Relaxed structures from a DFT study of the reaction Hf(NMe2)4 → Hf(NMe2)3* + NMe2* (dissociative adsorption) on bare rutile TiO2(110)

They can include metastable forms and reference structures, such as a clean host or a free molecule. Learned potentials proposed many of the starting structures, and made any amorphous part.

A slab (C8H36HfN4O78Ti36), relaxed in r2SCAN+rVV10 with the first 54 atoms held:
163
Lattice="10.9719 0 0 3.3121 10.4601 0 0 0 30" pbc="T T F"
H 0.693 0.504 6
H 3.074 2.247 6
H 5.455 3.991 6
H 7.835 5.734 6
H 10.216 7.477 6
H 12.597 9.221 6
H 6.201 1.511 6.433
O 2.484 1.582 6.391
O 4.865 3.325 6.391
H 8.581 3.255 6.433
H 10.962 4.998 6.433
O 7.245 5.068 6.391
H 2.371 6.741 6.433
O 9.626 6.812 6.391
H 4.751 8.485 6.433
O 12.007 8.555 6.391
H 7.132 10.228 6.433
O 3.415 10.299 6.391
O 6.676 0.872 7.001
O 9.057 2.615 7.001
O 11.438 4.358 7.001
O 2.846 6.102 7.001
O 5.227 7.845 7.001
O 7.608 9.588 7.001
Ti 0 0 8.27
Ti 5.486 0 8.27
O 9.032 0.152 8.27
O 4.321 1.591 8.27
Ti 2.381 1.743 8.27
Ti 7.867 1.743 8.27
O 11.413 1.895 8.27
O 6.701 3.335 8.27
Ti 4.761 3.487 8.27
Ti 10.247 3.487 8.27
O 2.821 3.639 8.27
O 9.082 5.078 8.27
Ti 1.656 5.23 8.27
Ti 7.142 5.23 8.27
O 5.202 5.382 8.27
O 11.463 6.821 8.27
Ti 4.037 6.973 8.27
Ti 9.523 6.973 8.27
O 7.583 7.125 8.27
O 2.871 8.565 8.27
Ti 6.417 8.717 8.27
Ti 11.903 8.717 8.27
O 9.963 8.869 8.27
O 5.252 10.308 8.27
O 6.676 0.872 9.538
O 9.057 2.615 9.538
O 11.438 4.358 9.538
O 2.846 6.102 9.538
O 5.227 7.845 9.538
O 7.608 9.588 9.538
O 0.03 0.008 10.325
O 2.371 1.726 10.318
O 4.766 3.484 10.293
O 7.157 5.231 10.292
O 9.524 6.966 10.279
O 11.94 8.736 10.284
Ti 3.568 2.597 11.429
Ti 10.704 7.857 11.361
O 4.749 1.028 11.539
Ti 9.058 2.591 11.531
O 7.128 2.766 11.52
O 2.414 4.197 11.549
Ti 5.995 4.396 11.526
Ti 11.447 4.385 11.541
O 9.507 4.515 11.538
O 11.879 6.254 11.509
O 3.289 7.997 11.548
O 9.574 9.43 11.549
Ti 13.181 9.622 11.481
O 8.635 0.713 11.552
O 11.007 2.457 11.565
O 4.785 5.932 11.557
Ti 8.269 6.056 11.577
O 7.185 7.692 11.56
Ti 5.234 7.854 11.645
Ti 7.612 9.591 11.644
O 5.672 9.74 11.565
Ti 1.23 0.899 11.67
Ti 6.677 0.88 11.669
Ti 2.854 6.097 11.662
O 4.795 3.451 12.807
O 7.142 5.227 12.814
O 9.569 6.982 12.795
O 11.921 8.669 12.813
O 2.409 1.732 12.881
O 3.315 10.446 12.899
O 6.684 0.91 13.544
O 9.01 2.632 13.486
O 11.444 4.412 13.496
O 2.807 6.111 13.543
O 5.202 7.852 13.519
O 7.62 9.628 13.522
Ti 4.796 3.471 14.576
Ti 10.143 3.613 14.563
Ti 9.52 7.007 14.568
Ti 11.92 8.691 14.574
O 9.001 0.105 14.842
O 2.867 3.638 14.836
O 7.666 7.159 14.846
Ti 10.927 0.003 14.853
Ti 2.431 1.757 14.886
O 11.405 1.893 14.902
O 9.08 5.137 14.884
O 5.177 5.315 14.923
Ti 6.433 8.723 14.927
O 10.015 8.841 14.928
O 4.33 1.633 14.99
Ti 7.823 1.746 14.979
O 6.672 3.345 14.983
Ti 1.685 5.251 14.979
O 11.429 6.831 14.987
Ti 4.052 6.981 14.962
O 2.834 8.581 15.001
O 5.212 10.339 15.032
Ti 8.809 10.436 14.985
Ti 7.095 5.29 15.125
O 9.214 2.62 16.038
O 5.302 7.765 16.026
O 7.639 9.553 16.047
O 6.704 0.873 16.081
O 11.435 4.181 16.076
O 2.84 6.087 16.073
N 2.291 2.049 17.044
N 7.176 5.475 17
Hf 11.039 2.418 17.097
H 9.228 5.933 17.143
N 10.625 0.235 17.16
H 2.602 4.165 17.266
H 4.541 9.255 17.265
H 11.955 9.886 17.276
H 4.06 3.157 17.363
H 5.163 5.001 17.36
H 5.874 10.427 17.384
H 8.714 1.14 17.621
C 2.989 3.214 17.611
C 9.262 0.206 17.738
C 8.285 6.136 17.659
H 8.122 7.223 17.704
H 2.964 8.65 17.682
C 2.816 0.915 17.827
C 3.622 9.523 17.764
H 3.909 0.967 17.862
C 6.06 5.289 17.902
H 5.835 6.227 18.426
H 11.188 5.152 18.532
H 2.919 3.192 18.706
H 6.291 4.52 18.652
H 8.397 5.763 18.683
H 3.827 9.689 18.83
H 12.632 10.441 18.809
H 2.441 0.952 18.859
N 10.939 3.121 19.004
C 11.104 4.504 19.406
H 10.829 1.197 19.859
H 12.012 4.634 20.013
H 10.256 4.85 20.013
C 10.871 2.247 20.159
H 0.782 2.37 20.804
H 9.983 2.453 20.774

A slab (C8H36HfN4O78Ti36), relaxed in r2SCAN+rVV10 with the first 54 atoms held:
163
Lattice="10.9719 0 0 3.3121 10.4601 0 0 0 30" pbc="T T F"
H 0.693 0.504 6
H 3.074 2.247 6
H 5.455 3.991 6
H 7.835 5.734 6
H 10.216 7.477 6
H 12.597 9.221 6
H 6.201 1.511 6.433
O 2.484 1.582 6.391
O 4.865 3.325 6.391
H 8.581 3.255 6.433
H 10.962 4.998 6.433
O 7.245 5.068 6.391
H 2.371 6.741 6.433
O 9.626 6.812 6.391
H 4.751 8.485 6.433
O 12.007 8.555 6.391
H 7.132 10.228 6.433
O 3.415 10.298 6.391
O 6.676 0.872 7.001
O 9.057 2.615 7.001
O 11.438 4.358 7.001
O 2.846 6.102 7.001
O 5.227 7.845 7.001
O 7.608 9.588 7.001
Ti 0 0 8.27
Ti 5.486 0 8.27
O 9.032 0.152 8.27
O 4.321 1.591 8.27
Ti 2.381 1.743 8.27
Ti 7.867 1.743 8.27
O 11.413 1.895 8.27
O 6.701 3.335 8.27
Ti 4.761 3.487 8.27
Ti 10.247 3.487 8.27
O 2.822 3.639 8.27
O 9.082 5.078 8.27
Ti 1.656 5.23 8.27
Ti 7.142 5.23 8.27
O 5.202 5.382 8.27
O 11.463 6.821 8.27
Ti 4.037 6.973 8.27
Ti 9.523 6.973 8.27
O 7.583 7.125 8.27
O 2.871 8.565 8.27
Ti 6.417 8.717 8.27
Ti 11.903 8.717 8.27
O 9.964 8.869 8.27
O 5.252 10.308 8.27
O 6.676 0.872 9.538
O 9.057 2.615 9.538
O 11.438 4.358 9.538
O 2.846 6.102 9.538
O 5.227 7.845 9.538
O 7.608 9.588 9.538
O 0.032 0.008 10.326
O 2.373 1.724 10.319
O 4.767 3.481 10.292
O 7.156 5.23 10.289
O 9.527 6.966 10.279
O 11.94 8.735 10.285
Ti 3.569 2.599 11.425
Ti 10.706 7.856 11.359
O 8.634 0.711 11.55
O 4.747 1.025 11.544
Ti 9.06 2.583 11.53
O 7.128 2.764 11.518
O 2.417 4.197 11.546
Ti 5.999 4.397 11.53
Ti 11.451 4.38 11.538
O 9.509 4.515 11.539
O 11.877 6.255 11.511
O 3.29 7.997 11.549
O 9.574 9.431 11.546
Ti 13.187 9.621 11.486
O 11.008 2.455 11.563
O 4.784 5.933 11.559
Ti 8.272 6.042 11.579
O 7.183 7.69 11.555
Ti 5.239 7.849 11.644
Ti 7.616 9.582 11.64
O 5.675 9.74 11.569
Ti 1.231 0.893 11.676
Ti 6.673 0.882 11.659
Ti 2.853 6.101 11.66
O 4.799 3.45 12.808
O 7.145 5.224 12.809
O 9.552 6.994 12.802
O 11.919 8.672 12.815
O 2.41 1.734 12.887
O 3.32 10.441 12.899
O 6.686 0.91 13.541
O 9.01 2.628 13.48
O 11.452 4.406 13.486
O 2.801 6.112 13.54
O 5.21 7.851 13.523
O 7.626 9.606 13.526
Ti 4.797 3.491 14.576
Ti 10.15 3.616 14.555
Ti 9.519 7.001 14.572
Ti 11.918 8.693 14.575
O 9.008 0.108 14.841
O 2.873 3.647 14.829
Ti 2.433 1.778 14.882
O 11.416 1.887 14.898
O 9.114 5.137 14.878
O 5.157 5.316 14.923
O 7.648 7.11 14.926
Ti 6.421 8.724 14.924
O 10.014 8.842 14.936
Ti 14.259 10.443 14.872
O 4.333 1.639 14.997
Ti 7.844 1.722 14.955
O 6.701 3.375 14.984
Ti 1.682 5.261 14.969
O 11.419 6.83 14.976
Ti 4.066 6.957 14.971
O 2.83 8.58 15.002
O 5.226 10.338 15.039
Ti 8.804 10.439 14.986
Ti 7.115 5.263 15.205
O 9.219 2.609 16.034
O 5.294 7.77 16.031
O 7.642 9.542 16.045
O 6.706 0.889 16.073
O 11.432 4.178 16.061
O 2.82 6.097 16.071
N 10.653 0.221 17.129
N 2.297 2.095 17.062
Hf 11.037 2.425 17.085
N 7.172 5.27 17.089
H 3.984 3.36 17.335
H 2.444 4.226 17.323
H 7.778 7.287 17.293
H 4.668 9.368 17.303
H 12.075 9.699 17.317
H 2.728 0.033 17.369
H 6.582 3.259 17.356
H 8.667 0.985 17.491
C 2.923 3.304 17.627
C 9.293 0.122 17.701
H 3.131 8.654 17.701
C 2.922 0.994 17.816
H 4.01 1.124 17.821
C 3.722 9.575 17.776
C 6.854 4.137 17.939
C 7.515 6.425 17.902
H 10.62 5.106 18.443
H 6.66 6.711 18.529
H 7.721 3.873 18.561
H 6.024 4.39 18.613
H 8.352 6.182 18.569
H 2.899 3.252 18.722
H 9.359 0.004 18.789
H 3.889 9.779 18.842
H 2.577 0.991 18.859
N 10.809 3.088 18.993
C 10.675 4.489 19.343
H 11.049 1.203 19.898
H 9.769 4.669 19.94
H 11.533 4.836 19.938
C 10.896 2.25 20.171
H 9.98 2.304 20.777
H 11.734 2.551 20.817
